Relaxed surfaces of InNaBi2Se4 (R-3m)

Miller indices refer to the conventional cell with roughly a = 4.2 Å, c = 42.7 Å. A slab's termination, or an adsorbate's site, needn't be the most stable one. Unless it was free, the lattice is the bulk crystal's, which may come from another functional.

A (0001) slab (4 Bi, 2 In, 2 Na and 8 Se atoms), relaxed in r2SCAN+rVV10:
16
Lattice="4.2133 0 0 0 7.2976 0 0 0 29.0726" pbc="T T F"
In 0 7.231 7.661
Se 2.107 1.192 9.363
Se 0 4.888 9.396
Bi 2.107 6.058 11.017
Bi 0 2.41 11.126
Se 0 0.032 12.75
Se 2.107 3.629 12.744
Na 2.107 1.216 14.536
Na 0 4.865 14.536
Se 0 2.4 16.323
Se 2.107 6.102 16.329
Bi 0 0.023 17.947
Bi 2.107 3.672 18.055
Se 2.107 1.241 19.71
Se 0 4.842 19.677
In 0 2.499 21.412

A (0001) slab (2 Bi, 1 In, 1 Na and 4 Se atoms), relaxed in r2SCAN+rVV10 with the first 4 atoms held:
8
Lattice="4.2133 0 0 -2.1067 3.6488 0 0 0 27.1043" pbc="T T F"
Se 0 2.433 10.784
Na 0 0 12.568
Se 2.107 1.216 14.352
Bi 0 2.433 16.025
Se 0 0 7.451
Bi 2.107 1.216 8.991
Se 0 0 17.848
In 2.107 1.216 19.611

A (01-18) slab (8 Bi, 4 In, 4 Na and 16 Se atoms), relaxed in r2SCAN+rVV10:
32
Lattice="4.2133 0 0 0 17.2573 0 0 0 24.0712" pbc="T T F"
In 2.107 7.153 7.309
Se 0 9.376 7.517
Se 0 4.67 7.582
Se 0 13.512 7.568
Se 0 0.488 7.72
Bi 2.107 2.72 7.677
Bi 2.107 11.593 7.706
Na 2.107 15.634 7.696
Bi 0 9.219 10.331
Se 2.107 2.639 10.433
Se 2.107 7.212 10.369
Se 2.107 11.42 10.428
Bi 0 0.467 10.475
In 0 4.954 10.461
Na 0 13.585 10.499
Se 2.107 15.727 10.697
Se 0 9.3 13.374
In 2.107 2.816 13.611
Se 0 5.131 13.639
Bi 2.107 7.303 13.597
Na 2.107 11.442 13.572
Se 0 13.607 13.643
Se 0 0.558 13.702
Bi 2.107 15.808 13.741
Bi 0 5.049 16.395
Se 2.107 7.281 16.351
Na 0 9.393 16.375
Bi 0 13.433 16.365
Se 2.107 3.1 16.489
Se 2.107 11.515 16.503
Se 2.107 15.651 16.555
In 0 0.616 16.762

A (0 1 -1 11) slab (16 Bi, 8 In, 8 Na and 32 Se atoms), relaxed in r2SCAN+rVV10:
64
Lattice="8.4266 0 0 2.1067 19.5483 0 0 0 25.4614" pbc="T T F"
In 8.428 0.265 7.371
Se 2.046 2.297 7.831
Se 6.379 2.295 7.834
Bi 8.427 4.372 8.301
Bi 4.215 4.549 8.307
Se 2.138 6.398 8.459
Se 6.288 6.399 8.469
Na 4.208 8.49 8.888
Na 8.433 8.478 8.888
Se 6.324 10.645 9.253
Se 2.103 10.661 9.272
Bi 4.199 12.738 9.653
Bi 8.442 12.733 9.653
Se 2.109 14.748 9.682
Se 6.318 14.75 9.684
In 4.234 16.926 9.952
In 8.406 16.927 9.954
Se 2.105 19.275 10.387
Se 6.322 19.276 10.373
Bi 2.125 1.735 10.561
Bi 6.302 1.735 10.56
Se 4.212 3.889 10.969
Se 8.428 3.89 10.988
Na 2.101 6.01 11.357
Na 6.326 6.011 11.367
Se 4.212 8.11 11.841
Se 8.428 8.111 11.832
Bi 6.32 10.073 12.016
Bi 2.107 10.09 12.087
Se 4.216 12.244 12.412
Se 8.424 12.244 12.413
In 2.106 14.556 12.734
In 6.32 14.551 12.727
Se 4.21 16.864 13.049
Se 8.43 16.864 13.049
Bi 2.107 19.034 13.445
Bi 6.32 19.017 13.375
Se 2.108 1.45 13.621
Se 6.318 1.448 13.63
Na 4.219 3.55 14.104
Na 8.42 3.548 14.094
Se 2.108 5.67 14.492
Se 6.319 5.669 14.473
Bi 4.195 7.824 14.901
Bi 8.444 7.824 14.902
Se 2.105 9.832 15.088
Se 6.321 9.832 15.075
In 4.192 12.182 15.509
In 8.447 12.181 15.507
Se 2.108 14.357 15.777
Se 6.318 14.36 15.78
Bi 4.227 16.369 15.808
Bi 8.411 16.375 15.808
Se 6.323 18.447 16.19
Se 2.103 18.463 16.209
Na 2.112 1.069 16.574
Na 6.314 1.081 16.573
Se 4.182 3.161 17.002
Se 8.459 3.16 16.992
Bi 2.105 5.01 17.155
Bi 6.32 5.187 17.161
Se 4.274 7.262 17.63
Se 8.368 7.264 17.628
In 6.318 9.294 18.091

A (01-15) slab (16 Bi, 8 In, 8 Na and 32 Se atoms), relaxed in r2SCAN+rVV10:
64
Lattice="8.4266 0 0 2.1067 15.4958 0 0 0 28.2444" pbc="T T F"
Na 6.319 3.995 7.781
Se 4.243 2.091 7.906
Se 8.396 2.093 7.905
Bi 2.107 0.256 8.425
Bi 6.32 0.306 8.382
Se 2.156 13.525 8.722
Se 6.27 13.527 8.716
In 4.216 11.338 8.927
In 8.423 11.358 8.918
Se 2.101 9.008 9.631
Se 6.326 8.994 9.626
Bi 4.199 7.09 10.091
Bi 8.439 7.1 10.077
Se 2.115 4.927 10.5
Se 6.311 4.937 10.474
Na 4.196 2.825 10.766
Na 8.443 2.829 10.761
Se 2.107 0.642 11.117
Se 6.318 0.626 11.108
Bi 2.096 13.987 11.471
Bi 6.329 13.99 11.47
Se 8.426 12.003 11.901
Se 4.211 11.999 11.982
In 2.091 9.794 12.407
In 6.333 9.79 12.395
Se 4.215 7.5 12.82
Se 8.424 7.49 12.81
Bi 2.106 5.364 13.21
Bi 6.32 5.363 13.28
Se 4.217 3.415 13.766
Se 8.423 3.414 13.757
Na 2.108 1.307 14.138
Na 6.319 1.301 14.106
Se 2.111 14.69 14.487
Se 6.316 14.688 14.478
Bi 4.213 12.741 14.965
Bi 8.427 12.74 15.035
Se 2.109 10.614 15.434
Se 6.318 10.604 15.424
In 4.201 8.314 15.849
In 8.442 8.31 15.838
Se 2.107 6.1 16.343
Se 6.322 6.104 16.263
Bi 4.204 4.114 16.775
Bi 8.438 4.117 16.773
Se 2.109 1.982 17.136
Se 6.319 1.966 17.127
Na 2.09 15.275 17.483
Na 6.337 15.279 17.478
Se 8.418 13.176 17.745
Se 4.223 13.167 17.771
Bi 2.094 11.004 18.167
Bi 6.335 11.013 18.153
Se 4.207 9.11 18.619
Se 8.432 9.095 18.613
In 2.11 6.746 19.326
In 6.317 6.766 19.317
Se 4.263 4.577 19.529
Se 8.377 4.578 19.523
Bi 6.32 2.352 19.82
Bi 2.107 2.302 19.863
Se 4.184 0.517 20.338
Se 8.457 0.515 20.34
Na 4.214 14.108 20.463
